Relaxed structures from a DFT study of interstitial Mn inside the layer in free-standing monolayer 2H-WSe2

They can include metastable forms and reference structures, such as a clean host or a free molecule. Learned potentials proposed many of the starting structures, and made any amorphous part.

A slab (MnSe72W36, net moment 5 μB), relaxed in HSE06:
109
Lattice="19.7233 0 0 -9.8616 17.0809 0 0 0 19" pbc="T T F"
Se 0 1.888 6.473
Se 3.285 1.897 6.463
Se 6.573 1.897 6.456
Se 9.861 1.897 6.454
Se 13.149 1.897 6.456
Se 16.437 1.897 6.463
Se -1.644 4.739 6.461
Se 1.643 4.739 6.461
Se 4.93 4.744 6.456
Se 8.217 4.744 6.454
Se 11.505 4.744 6.454
Se 14.792 4.744 6.456
Se -3.287 7.59 6.456
Se 0 7.588 6.457
Se 3.286 7.59 6.456
Se 6.574 7.591 6.454
Se 9.861 7.591 6.454
Se 13.149 7.591 6.454
Se -4.932 10.439 6.456
Se -1.644 10.438 6.456
Se 1.643 10.438 6.456
Se 4.931 10.439 6.456
Se 8.218 10.438 6.456
Se 11.505 10.438 6.456
Se -6.58 13.287 6.461
Se -3.29 13.286 6.457
Se 0 13.285 6.456
Se 3.289 13.286 6.457
Se 6.579 13.287 6.461
Se 9.861 13.286 6.463
Se -8.227 16.136 6.473
Se -4.936 16.134 6.461
Se -1.645 16.132 6.456
Se 1.644 16.132 6.456
Se 4.935 16.134 6.461
Se 8.226 16.136 6.473
W 0 0 8.148
W 3.287 0.003 8.126
W 6.575 0.001 8.119
W 9.861 0 8.116
W 13.147 0.001 8.119
W 16.435 0.003 8.126
W 1.646 2.845 8.126
W 4.934 2.848 8.119
W 8.218 2.847 8.116
W 11.504 2.847 8.116
W 14.789 2.848 8.119
W 18.076 2.844 8.126
W 0 5.691 8.121
W 3.288 5.693 8.119
W 6.575 5.693 8.116
W 9.861 5.693 8.115
W 13.148 5.693 8.116
W 16.434 5.693 8.119
W -4.931 8.54 8.116
W -1.644 8.54 8.117
W 1.643 8.54 8.117
W 4.93 8.54 8.116
W 8.218 8.539 8.116
W 11.505 8.539 8.116
W -3.288 11.387 8.117
W -0.001 11.387 8.117
W 3.287 11.387 8.117
W 6.574 11.386 8.119
W 9.861 11.383 8.119
W 13.148 11.385 8.119
W -4.933 14.235 8.121
W -1.644 14.234 8.117
W 1.643 14.234 8.117
W 4.932 14.234 8.121
W 8.221 14.232 8.126
W 11.501 14.232 8.126
Se 0 1.907 9.801
Se 3.295 1.902 9.789
Se 6.577 1.899 9.78
Se 9.861 1.898 9.777
Se 13.145 1.899 9.78
Se 16.427 1.902 9.789
Se -1.646 4.748 9.783
Se 1.646 4.748 9.784
Se 4.933 4.746 9.78
Se 8.218 4.745 9.777
Se 11.504 4.745 9.777
Se 14.789 4.746 9.78
Se -3.288 7.592 9.779
Se -0.001 7.592 9.779
Se 3.287 7.592 9.779
Se 6.574 7.591 9.778
Se 9.861 7.59 9.777
Se 13.148 7.591 9.777
Se -4.931 10.437 9.779
Se -1.644 10.438 9.778
Se 1.643 10.438 9.778
Se 4.93 10.437 9.779
Se 8.217 10.434 9.78
Se 11.505 10.434 9.78
Se -6.573 13.281 9.783
Se -3.287 13.284 9.779
Se -0.001 13.284 9.778
Se 3.286 13.284 9.779
Se 6.572 13.281 9.784
Se 9.861 13.275 9.789
Se -8.21 16.127 9.801
Se -4.927 16.132 9.784
Se -1.643 16.132 9.779
Se 1.642 16.132 9.779
Se 4.926 16.132 9.784
Se 8.209 16.127 9.802
Mn 0.004 0 12.546

A slab (MnSe72W36, charge +1, net moment 2 μB), relaxed in HSE06:
109
Lattice="19.7233 0 0 -9.8616 17.0809 0 0 0 19" pbc="T T F"
Se 0.297 2.068 7.664
Se 16.142 2.068 7.664
Se -1.642 4.963 7.745
Se 8.22 15.79 7.664
Se -8.027 16.022 7.745
Se 4.743 16.022 7.745
Se 3.404 1.909 7.901
Se 13.035 1.909 7.901
Se 1.713 4.838 7.901
Se 14.726 4.838 7.901
Se -3.308 7.66 7.939
Se 0.024 7.66 7.939
Se -6.524 13.231 7.939
Se 3.24 13.231 7.939
Se 6.529 13.179 7.901
Se 9.911 13.179 7.901
Se -4.858 16.117 7.939
Se 1.574 16.117 7.939
Mn 18.081 0.949 7.974
Se 6.611 1.905 7.976
Se 9.828 1.905 7.976
Se 4.968 4.765 7.984
Se 8.22 4.754 8.006
Se 11.472 4.765 7.984
Se 3.313 7.618 7.976
Se 6.584 7.586 8.006
Se 9.855 7.586 8.006
Se 13.126 7.618 7.976
Se -4.924 10.441 7.97
Se 1.64 10.441 7.97
Se 4.921 10.404 7.976
Se 8.22 10.397 7.984
Se 11.518 10.404 7.976
Se -1.642 10.458 7.964
Se -3.268 13.275 7.964
Se -0.016 13.275 7.964
Se -1.642 16.125 7.97
W -1.642 3.095 9.331
W -9.645 16.956 9.331
W 6.361 16.956 9.331
W 1.737 2.899 9.514
W 14.703 2.899 9.514
W -3.28 5.717 9.541
W -0.004 5.717 9.541
W 8.22 14.128 9.514
W -8.193 14.227 9.541
W 4.909 14.227 9.542
W -6.555 17.064 9.541
W 3.271 17.064 9.542
W 6.594 0.003 9.633
W 9.845 0.003 9.633
W 4.961 2.846 9.626
W 11.478 2.846 9.626
W 3.303 5.719 9.626
W 13.137 5.719 9.626
W -1.642 8.558 9.611
W 1.657 8.554 9.633
W 14.782 8.554 9.633
W -3.283 11.388 9.637
W -0.001 11.388 9.637
W 3.283 11.369 9.633
W 6.561 11.362 9.626
W 9.878 11.362 9.626
W 13.156 11.369 9.633
W -4.914 14.225 9.611
W -1.642 14.23 9.637
W 1.63 14.225 9.611
W 8.22 2.851 9.662
W 6.583 5.697 9.67
W 9.857 5.697 9.67
W 4.936 8.538 9.662
W 8.22 8.532 9.67
W 11.503 8.538 9.662
Se -0.048 1.869 10.93
Se 16.488 1.869 10.93
Se 8.22 16.189 10.93
Se 3.268 1.883 11.226
Se 13.171 1.883 11.226
Se -1.642 4.746 11.205
Se 1.623 4.734 11.226
Se 14.816 4.734 11.226
Se 6.574 13.309 11.226
Se 9.865 13.309 11.226
Se -8.215 16.131 11.205
Se 4.931 16.131 11.205
Se 6.573 1.89 11.313
Se 9.866 1.89 11.313
Se 4.92 4.737 11.305
Se 8.22 4.742 11.336
Se 11.519 4.737 11.305
Se -3.282 7.574 11.257
Se -0.002 7.574 11.257
Se 3.281 7.592 11.313
Se 6.574 7.592 11.336
Se 9.865 7.592 11.336
Se 13.158 7.592 11.313
Se -4.924 10.441 11.304
Se -1.642 10.432 11.297
Se 1.64 10.441 11.304
Se 4.928 10.444 11.313
Se 11.511 10.444 11.313
Se 8.22 10.452 11.305
Se -6.585 13.296 11.257
Se -3.291 13.288 11.297
Se 0.007 13.288 11.297
Se 3.301 13.296 11.257
Se -4.946 16.137 11.257
Se -1.642 16.126 11.304
Se 1.661 16.137 11.257

A slab (MnSe72W36, net moment 3 μB), relaxed in HSE06:
109
Lattice="19.7233 0 0 -9.8616 17.0809 0 0 0 19" pbc="T T F"
Se -8.013 16.783 7.487
Se -0.026 2.203 7.874
Se 9.803 12.9 7.887
Se 8.067 16.189 7.857
Se 16.402 1.969 8.032
Se 3.377 2.103 8.016
Se -6.546 13.168 8.018
Se 6.5 13.193 7.996
Mn 10.207 15.194 7.975
Se -4.87 16.127 7.99
Se 4.875 16.13 8.036
Se 6.603 1.93 8.107
Se 9.865 1.907 8.133
Se 13.132 1.911 8.112
Se 4.962 4.808 8.134
Se 14.778 4.771 8.13
Se -1.668 4.853 8.088
Se 1.666 4.877 8.078
Se -3.293 7.612 8.14
Se -0.002 7.643 8.124
Se 3.295 7.626 8.142
Se 8.183 10.306 8.13
Se 11.535 10.322 8.148
Se -4.918 10.388 8.121
Se -1.643 10.44 8.122
Se 1.638 10.443 8.123
Se 4.912 10.401 8.119
Se -3.274 13.26 8.082
Se -0.001 13.279 8.098
Se 3.261 13.267 8.087
Se -1.623 16.135 8.085
Se 1.629 16.134 8.099
Se 8.226 4.747 8.171
Se 11.501 4.739 8.166
Se 9.863 7.543 8.18
Se 6.571 7.565 8.168
Se 13.15 7.558 8.168
W 0.02 0.269 9.384
W 3.332 0.095 9.538
W 16.415 0.026 9.64
W 8.209 14.103 9.561
W -1.639 2.909 9.681
W 1.634 2.934 9.658
W 11.469 13.924 9.662
W -4.968 14.229 9.677
W -1.645 14.239 9.746
W 4.94 14.228 9.7
W -3.291 17.075 9.721
W 3.289 17.072 9.747
W 8.224 2.836 9.805
W 11.509 2.832 9.805
W 4.954 2.897 9.765
W 14.799 2.853 9.756
W -3.296 5.716 9.791
W 0 5.741 9.766
W 3.299 5.731 9.794
W 6.577 5.69 9.836
W 9.865 5.666 9.845
W 13.154 5.672 9.827
W 4.93 8.541 9.818
W 8.207 8.483 9.838
W 11.511 8.483 9.84
W 14.797 8.526 9.817
W -1.645 8.559 9.8
W 1.641 8.564 9.8
W -6.546 11.344 9.778
W 9.839 11.267 9.771
W -3.293 11.379 9.773
W -0.003 11.4 9.781
W 3.286 11.389 9.774
W 6.562 11.362 9.752
W 1.639 14.236 9.758
W -0.001 17.077 9.773
Se -8.277 16.101 10.971
Se 8.35 16.142 11.092
Se 0.017 1.907 11.294
Se 3.249 1.881 11.312
Se 9.798 13.216 11.346
Se 6.613 13.314 11.345
Se -5.023 16.155 11.3
Se 6.554 1.864 11.426
Se 13.18 1.871 11.431
Se 16.484 1.869 11.35
Se -1.633 4.741 11.412
Se 1.636 4.747 11.408
Se 4.931 10.463 11.449
Se -6.553 13.277 11.415
Se -3.331 13.322 11.379
Se -0.01 13.306 11.426
Se 3.312 13.31 11.402
Se -1.673 16.128 11.411
Se 1.656 16.127 11.424
Se 4.992 16.132 11.358
Se 9.864 1.87 11.461
Se 4.913 4.741 11.474
Se 8.213 4.71 11.496
Se 11.519 4.707 11.492
Se 14.817 4.715 11.46
Se -3.274 7.593 11.472
Se -0.001 7.607 11.458
Se 3.275 7.609 11.473
Se 6.554 7.577 11.504
Se 9.86 7.557 11.513
Se 13.169 7.562 11.497
Se -4.917 10.435 11.462
Se 8.19 10.409 11.456
Se 11.514 10.414 11.458
Se -1.648 10.465 11.45
Se 1.642 10.467 11.451

A slab (MnSe72W36, net moment 3 μB), relaxed in HSE06:
109
Lattice="19.7233 0 0 -9.8616 17.0809 0 0 0 19" pbc="T T F"
Se 0.001 2.094 7.734
Se -6.401 13.182 7.734
Se 6.403 13.182 7.734
Se 3.293 1.921 7.841
Se 6.579 1.896 7.843
Se 9.863 1.898 7.837
Se 13.147 1.896 7.843
Se 16.432 1.921 7.841
Se 8.222 4.74 7.837
Se 11.504 4.74 7.837
Se -1.658 4.798 7.836
Se 1.66 4.798 7.836
Se 4.939 4.751 7.835
Se 14.786 4.751 7.835
Se -3.278 7.593 7.829
Se 0.001 7.604 7.831
Se 3.281 7.593 7.829
Se 6.571 7.577 7.835
Se 9.863 7.585 7.843
Se 13.154 7.577 7.835
Se -4.888 10.393 7.836
Se -1.629 10.427 7.831
Se 1.631 10.427 7.831
Se 4.89 10.393 7.836
Se 8.199 10.417 7.841
Se 11.527 10.417 7.841
Se -3.229 13.266 7.836
Se 0.001 13.273 7.829
Se 3.231 13.266 7.836
Se -4.904 16.119 7.841
Se -1.631 16.13 7.835
Se 1.633 16.13 7.835
Se 4.907 16.119 7.841
Se 9.862 13.245 7.89
Se -8.185 16.147 7.89
Se 8.188 16.147 7.89
W 3.344 0.029 9.5
W 9.863 0.001 9.5
W 16.381 0.029 9.5
W 0.001 0.401 9.5
W 8.223 2.846 9.5
W 11.503 2.846 9.5
W -1.633 2.914 9.5
W 1.635 2.914 9.5
W 4.934 2.862 9.5
W 14.792 2.862 9.5
W -3.3 5.716 9.5
W 0.001 5.726 9.5
W 3.303 5.716 9.5
W 6.58 5.688 9.5
W 9.863 5.686 9.5
W 13.146 5.688 9.5
W -4.915 8.512 9.5
W -1.638 8.54 9.5
W 1.64 8.54 9.5
W 4.917 8.512 9.5
W 8.204 8.526 9.5
W 11.521 8.526 9.5
W 9.863 11.319 9.5
W -6.508 11.357 9.5
W -3.256 11.366 9.5
W 0.001 11.379 9.5
W 3.258 11.366 9.5
W 6.51 11.357 9.5
W -7.867 14.028 9.5
W 7.869 14.029 9.5
W -4.874 14.187 9.5
W -1.613 14.23 9.5
W 1.615 14.23 9.5
W 4.876 14.187 9.5
Mn 9.863 15.179 9.497
W -3.269 17.07 9.5
W 3.271 17.07 9.5
Se 9.863 13.246 11.109
Se -8.186 16.146 11.108
Se 8.189 16.146 11.108
Se 3.293 1.921 11.159
Se 6.578 1.896 11.157
Se 9.863 1.898 11.164
Se 13.147 1.896 11.157
Se 16.433 1.921 11.159
Se 8.222 4.74 11.164
Se 11.504 4.74 11.164
Se -1.658 4.798 11.165
Se 1.66 4.798 11.165
Se 4.939 4.75 11.166
Se 14.787 4.751 11.166
Se -3.278 7.593 11.171
Se 0.001 7.604 11.169
Se 3.28 7.593 11.171
Se 6.571 7.577 11.166
Se 9.863 7.585 11.158
Se 13.154 7.577 11.166
Se -4.888 10.393 11.165
Se -1.629 10.427 11.169
Se 1.631 10.427 11.17
Se 4.89 10.393 11.165
Se 8.199 10.418 11.159
Se 11.527 10.418 11.159
Se -3.229 13.267 11.165
Se 0.001 13.273 11.171
Se 3.231 13.267 11.165
Se -4.905 16.119 11.159
Se -1.631 16.13 11.166
Se 1.633 16.13 11.166
Se 4.907 16.12 11.159
Se 0.001 2.094 11.266
Se -6.401 13.182 11.266
Se 6.403 13.182 11.266

A slab (MnSe72W36, charge -1, net moment 4 μB), relaxed in HSE06:
109
Lattice="19.7233 0 0 -9.8616 17.0809 0 0 0 19" pbc="T T F"
Se 0.258 2.01 7.674
Se 16.185 2.022 7.675
Se -1.645 4.991 7.742
Se 8.234 15.853 7.675
Se -7.99 16.008 7.749
Se 4.709 16.013 7.746
Se 3.388 1.898 7.91
Se 13.052 1.9 7.912
Se 1.686 4.827 7.908
Se 14.749 4.827 7.91
Se -3.304 7.67 7.947
Se 0.018 7.671 7.946
Se 6.522 13.207 7.908
Se 9.918 13.202 7.907
Se 6.608 1.901 7.98
Se 9.832 1.902 7.98
Se 4.955 4.76 7.98
Se 8.219 4.751 8.002
Se 11.482 4.76 7.983
Se 3.302 7.616 7.976
Se 6.58 7.59 8
Se 9.858 7.589 8.001
Se 13.136 7.616 7.978
Se -4.917 10.443 7.977
Se 1.632 10.445 7.975
Se 4.916 10.413 7.977
Se 8.219 10.413 7.976
Se 11.523 10.411 7.978
Se -1.643 10.464 7.974
Se -6.511 13.227 7.952
Se 3.227 13.23 7.95
Se -3.264 13.274 7.977
Se -0.021 13.275 7.976
Se -4.847 16.11 7.953
Se -1.642 16.122 7.98
Se 1.564 16.111 7.952
Mn 18.081 0.946 8.365
W -1.634 3.172 9.384
W -9.586 16.902 9.374
W 6.305 16.893 9.379
W 1.719 2.885 9.512
W 14.719 2.888 9.514
W 8.224 14.148 9.512
W 6.601 0.002 9.642
W 9.84 0.002 9.642
W 4.957 2.846 9.624
W 11.483 2.844 9.626
W -3.265 5.739 9.552
W -0.026 5.741 9.552
W 3.292 5.715 9.621
W 13.146 5.716 9.624
W -4.938 8.56 9.638
W -1.642 8.57 9.621
W 1.652 8.561 9.636
W -6.557 11.365 9.64
W -3.281 11.389 9.648
W -0.004 11.39 9.647
W 3.272 11.367 9.638
W 6.561 11.369 9.619
W 9.878 11.367 9.62
W -8.161 14.23 9.557
W -4.903 14.219 9.626
W 1.619 14.219 9.625
W 4.873 14.237 9.556
W -6.537 17.048 9.558
W 3.254 17.049 9.557
W 8.22 2.852 9.66
W 6.578 5.696 9.66
W 9.859 5.697 9.662
W 4.931 8.54 9.654
W 8.219 8.542 9.659
W 11.506 8.538 9.656
W -1.642 14.231 9.65
Se -0.052 1.854 10.93
Se 16.5 1.853 10.923
Se 8.224 16.179 10.949
Se 3.261 1.888 11.225
Se 13.179 1.887 11.226
Se 1.614 4.728 11.222
Se 14.824 4.727 11.224
Se 6.572 13.316 11.221
Se 9.865 13.312 11.223
Se 6.571 1.897 11.311
Se 9.868 1.897 11.312
Se 4.913 4.739 11.296
Se 8.218 4.747 11.326
Se 11.523 4.739 11.298
Se -1.644 4.791 11.253
Se -3.283 7.588 11.266
Se -0.001 7.589 11.266
Se 3.28 7.589 11.305
Se 6.574 7.595 11.322
Se 9.863 7.595 11.323
Se 13.158 7.589 11.309
Se -4.923 10.438 11.313
Se -1.642 10.437 11.309
Se 1.639 10.439 11.312
Se 4.931 10.446 11.304
Se 11.507 10.444 11.306
Se 8.218 10.461 11.295
Se -6.573 13.284 11.27
Se -3.286 13.285 11.311
Se 0.002 13.285 11.31
Se 3.289 13.285 11.268
Se -8.17 16.11 11.251
Se -4.929 16.134 11.271
Se -1.641 16.128 11.316
Se 1.646 16.133 11.27
Se 4.885 16.113 11.255

A slab (MnSe72W36, charge -1, net moment 2 μB), relaxed in HSE06:
109
Lattice="19.7233 0 0 -9.8616 17.0809 0 0 0 19" pbc="T T F"
Se -8.144 16.704 7.519
Se -0.041 2.235 7.84
Se 8.109 16.205 7.827
Se 9.839 12.995 7.892
Se 6.436 13.17 7.893
Se 6.585 1.913 8.042
Se 16.406 1.977 7.994
Se 3.333 2.069 7.963
Se 1.658 4.878 8.035
Se -6.461 13.114 7.957
Se -0.002 13.266 8.045
Se 3.241 13.261 8.026
Se -4.897 16.094 7.954
Se -1.632 16.122 8.028
Se 1.623 16.13 8.036
Se 4.88 16.128 7.981
Se 9.859 1.903 8.066
Se 13.133 1.913 8.054
Se 8.221 4.746 8.098
Se 11.501 4.743 8.104
Se 4.949 4.799 8.067
Se 14.778 4.775 8.084
Se -1.674 4.86 8.054
Se -3.285 7.605 8.1
Se -0.003 7.638 8.082
Se 3.288 7.622 8.082
Se 6.571 7.571 8.097
Se 9.867 7.557 8.119
Se 13.156 7.562 8.122
Se 8.2 10.341 8.071
Se 11.553 10.342 8.11
Se -4.89 10.363 8.089
Se -1.636 10.428 8.083
Se 1.633 10.434 8.068
Se 4.904 10.394 8.06
Se -3.256 13.242 8.051
Mn 10.164 15.194 8.546
W -0.007 0.369 9.419
W 3.309 0.076 9.49
W 8.044 14.103 9.507
W 16.41 0.031 9.591
W 1.619 2.947 9.625
W 4.92 14.207 9.639
W 8.213 2.833 9.732
W 11.5 2.832 9.739
W -1.647 2.932 9.658
W 4.936 2.887 9.695
W 14.791 2.858 9.708
W -0.001 5.746 9.729
W 3.298 5.733 9.736
W 1.644 8.56 9.75
W 9.851 11.278 9.724
W -3.272 11.361 9.743
W 0.004 11.392 9.735
W 3.277 11.384 9.716
W 6.547 11.373 9.689
W 11.687 13.839 9.69
W -4.942 14.188 9.661
W -1.628 14.232 9.7
W 1.63 14.233 9.7
W -3.3 17.059 9.663
W -0.009 17.074 9.708
W 3.28 17.071 9.684
W -3.3 5.719 9.755
W 6.573 5.688 9.762
W 9.858 5.668 9.776
W 13.148 5.672 9.775
W -4.913 8.508 9.782
W 4.927 8.533 9.753
W 8.203 8.497 9.767
W 11.515 8.489 9.787
W -1.638 8.552 9.763
W -6.498 11.312 9.758
Se -8.279 16.078 10.935
Se 8.318 16.142 11.05
Se 9.78 13.258 11.246
Se 3.245 1.871 11.257
Se 16.464 1.87 11.309
Se 0.007 1.971 11.316
Se 3.297 13.305 11.345
Se 6.553 13.292 11.336
Se -5.026 16.148 11.252
Se 4.977 16.128 11.293
Se 6.543 1.861 11.352
Se 9.852 1.871 11.39
Se 13.165 1.868 11.369
Se 4.916 4.734 11.403
Se 8.205 4.708 11.421
Se 11.504 4.706 11.428
Se 14.803 4.714 11.414
Se -1.64 4.761 11.383
Se 1.646 4.763 11.367
Se -3.266 7.585 11.44
Se 0.009 7.609 11.419
Se 3.283 7.607 11.417
Se 6.557 7.576 11.432
Se 9.85 7.561 11.443
Se -4.881 10.399 11.441
Se 8.19 10.422 11.391
Se 11.513 10.411 11.415
Se -1.627 10.455 11.416
Se 1.651 10.461 11.401
Se 4.928 10.454 11.383
Se -3.287 13.308 11.35
Se 0.002 13.3 11.379
Se -1.674 16.13 11.353
Se 1.648 16.129 11.36
Se 13.16 7.556 11.45
Se -6.447 13.209 11.481

A slab (MnSe72W36, charge -2, net moment 3 μB), relaxed in HSE06:
109
Lattice="19.7233 0 0 -9.8616 17.0809 0 0 0 19" pbc="T T F"
Se -8.139 16.67 7.51
Se -0.032 2.225 7.799
Se 8.132 16.188 7.821
Se 3.332 2.065 7.934
Se 9.767 13.007 7.868
Se -6.464 13.135 7.922
Se 6.418 13.169 7.853
Se -4.898 16.1 7.929
Se 4.887 16.133 7.944
Se 6.585 1.92 8.012
Se 9.862 1.914 8.029
Se 13.141 1.922 8.015
Se 16.419 1.979 7.959
Se 4.949 4.798 8.034
Se 14.784 4.784 8.047
Se -1.665 4.858 8.018
Se 1.66 4.874 8.001
Se 0.001 7.638 8.043
Se 3.288 7.621 8.045
Se 8.184 10.342 8.033
Se -4.869 10.367 8.043
Se -1.627 10.43 8.044
Se 1.634 10.434 8.029
Se 4.9 10.394 8.027
Se -3.257 13.245 8.021
Se -0.002 13.271 8.004
Se 3.235 13.265 7.989
Se -1.631 16.129 7.99
Se 1.626 16.139 7.997
Se 8.225 4.758 8.065
Se 11.505 4.758 8.072
Se -3.277 7.608 8.065
Se 6.569 7.574 8.066
Se 9.873 7.58 8.088
Se 13.156 7.584 8.091
Se 11.564 10.39 8.112
Mn 10.185 15.162 8.584
W -0.005 0.381 9.404
W 3.319 0.078 9.467
W 8.001 14.103 9.489
W 13.145 -0.001 9.643
W 16.418 0.031 9.558
W -1.625 2.934 9.625
W 1.615 2.945 9.593
W -4.937 14.196 9.635
W 4.913 14.209 9.603
W -3.294 17.066 9.631
W 9.855 0.003 9.669
W 8.218 2.843 9.696
W 11.506 2.84 9.7
W 4.933 2.89 9.664
W 14.798 2.866 9.668
W -3.29 5.721 9.717
W 0.002 5.749 9.692
W 3.3 5.734 9.702
W 6.57 5.69 9.728
W 9.861 5.686 9.741
W 13.157 5.687 9.738
W -4.899 8.517 9.748
W 4.921 8.533 9.719
W 8.198 8.501 9.737
W -1.628 8.554 9.725
W 1.645 8.56 9.712
W -6.414 11.344 9.739
W 9.793 11.298 9.702
W -3.26 11.354 9.71
W 0.01 11.396 9.695
W 3.271 11.386 9.678
W 6.534 11.374 9.659
W 11.681 13.694 9.72
W -1.623 14.238 9.662
W 1.626 14.24 9.659
W 11.518 8.506 9.759
Se -8.277 16.023 10.877
Se 8.314 16.144 11.025
Se 3.243 1.873 11.23
Se 9.712 13.258 11.244
Se -5.018 16.155 11.224
Se 6.549 1.869 11.318
Se 13.172 1.876 11.328
Se 16.471 1.878 11.272
Se 0.015 1.976 11.299
Se -1.633 4.763 11.348
Se 1.648 4.764 11.331
Se 4.916 10.453 11.348
Se -3.272 13.309 11.313
Se 0.004 13.305 11.34
Se 3.287 13.31 11.306
Se 6.52 13.287 11.317
Se -1.666 16.136 11.317
Se 1.651 16.137 11.318
Se 4.975 16.135 11.256
Se 9.858 1.88 11.351
Se 4.915 4.736 11.371
Se 8.21 4.719 11.385
Se 11.51 4.718 11.387
Se 14.809 4.722 11.375
Se -3.255 7.585 11.402
Se 0.014 7.61 11.383
Se 3.28 7.606 11.382
Se 6.552 7.577 11.398
Se 9.854 7.578 11.411
Se 13.165 7.572 11.414
Se -4.846 10.392 11.428
Se 8.166 10.415 11.376
Se 11.53 10.446 11.369
Se -1.612 10.455 11.38
Se 1.65 10.462 11.364
Se -6.403 13.22 11.49

A slab (MnSe72W36, charge -2, net moment 1 μB), relaxed in HSE06:
109
Lattice="19.7233 0 0 -9.8616 17.0809 0 0 0 19" pbc="T T F"
Se 9.512 12.945 7.508
Se -8.098 16.605 7.508
Se -0.004 2.144 7.729
Se 6.358 13.165 7.728
Se 8.167 16.161 7.729
Se 16.421 1.948 7.835
Se 4.879 16.119 7.835
Se 6.589 1.901 7.949
Se 9.856 1.901 7.941
Se 13.134 1.906 7.902
Se 3.348 2.01 7.893
Se 11.5 4.747 7.941
Se -1.655 4.824 7.895
Se 1.664 4.83 7.905
Se 4.947 4.774 7.947
Se 14.783 4.77 7.912
Se -3.281 7.61 7.932
Se -0.003 7.621 7.932
Se 3.276 7.597 7.942
Se 6.557 7.562 7.947
Se 9.865 7.577 7.949
Se 13.156 7.588 7.942
Se 8.151 10.329 7.892
Se 1.616 10.426 7.932
Se 4.866 10.377 7.905
Se 11.563 10.418 7.933
Se -6.49 13.236 7.933
Se -0.014 13.27 7.932
Se 3.212 13.255 7.895
Se -4.885 16.091 7.934
Se -1.637 16.127 7.942
Se 1.616 16.127 7.912
Se 8.218 4.744 7.961
Se -4.901 10.422 7.963
Se -1.642 10.437 7.95
Se -3.259 13.267 7.963
Mn 10.247 14.961 8.372
W 0.025 0.274 9.323
W 7.993 14.075 9.321
W 16.421 0.008 9.441
W 3.313 0.061 9.483
W -1.634 2.896 9.504
W 1.627 2.916 9.52
W 14.8 2.853 9.542
W 9.822 11.333 9.482
W 6.506 11.367 9.519
W 4.892 14.2 9.503
W 3.285 17.071 9.542
W 9.866 0 9.597
W 8.225 2.845 9.614
W 11.51 2.844 9.59
W 4.95 2.885 9.601
W -3.293 5.711 9.579
W 0 5.724 9.578
W 3.293 5.716 9.605
W 6.574 5.694 9.625
W 9.866 5.688 9.614
W 13.151 5.689 9.597
W -4.914 8.517 9.609
W -1.64 8.542 9.609
W 1.636 8.544 9.607
W 4.914 8.524 9.605
W 8.195 8.504 9.6
W 11.515 8.532 9.601
W -6.515 11.374 9.638
W -3.259 11.371 9.63
W 0 11.382 9.609
W 3.26 11.371 9.578
W -4.89 14.188 9.639
W -1.615 14.23 9.609
W 1.625 14.23 9.579
W -3.275 17.076 9.602
W -7.909 14.056 9.766
Se 8.299 16.084 10.916
Se 9.783 13.294 11.03
Se -8.265 16.195 11.032
Se 16.467 1.859 11.149
Se 4.98 16.124 11.149
Se -0.009 1.94 11.182
Se 3.263 1.906 11.19
Se 13.18 1.879 11.214
Se -1.648 4.739 11.216
Se 14.804 4.722 11.235
Se 1.634 4.752 11.237
Se 4.919 10.442 11.236
Se 8.199 10.455 11.189
Se 11.462 10.46 11.223
Se 3.29 13.291 11.216
Se 6.533 13.271 11.181
Se 1.669 16.133 11.235
Se -4.971 16.158 11.224
Se 6.572 1.893 11.266
Se 9.879 1.893 11.262
Se 8.226 4.74 11.28
Se 11.518 4.732 11.262
Se 4.924 4.753 11.282
Se -3.277 7.574 11.268
Se -0.001 7.588 11.267
Se 3.276 7.598 11.276
Se 6.563 7.593 11.281
Se 9.864 7.596 11.265
Se 13.151 7.582 11.266
Se -4.896 10.389 11.286
Se -1.624 10.427 11.285
Se 1.646 10.44 11.267
Se -3.227 13.279 11.286
Se 0.02 13.284 11.268
Se -1.634 16.135 11.266
Se -6.356 13.158 11.492
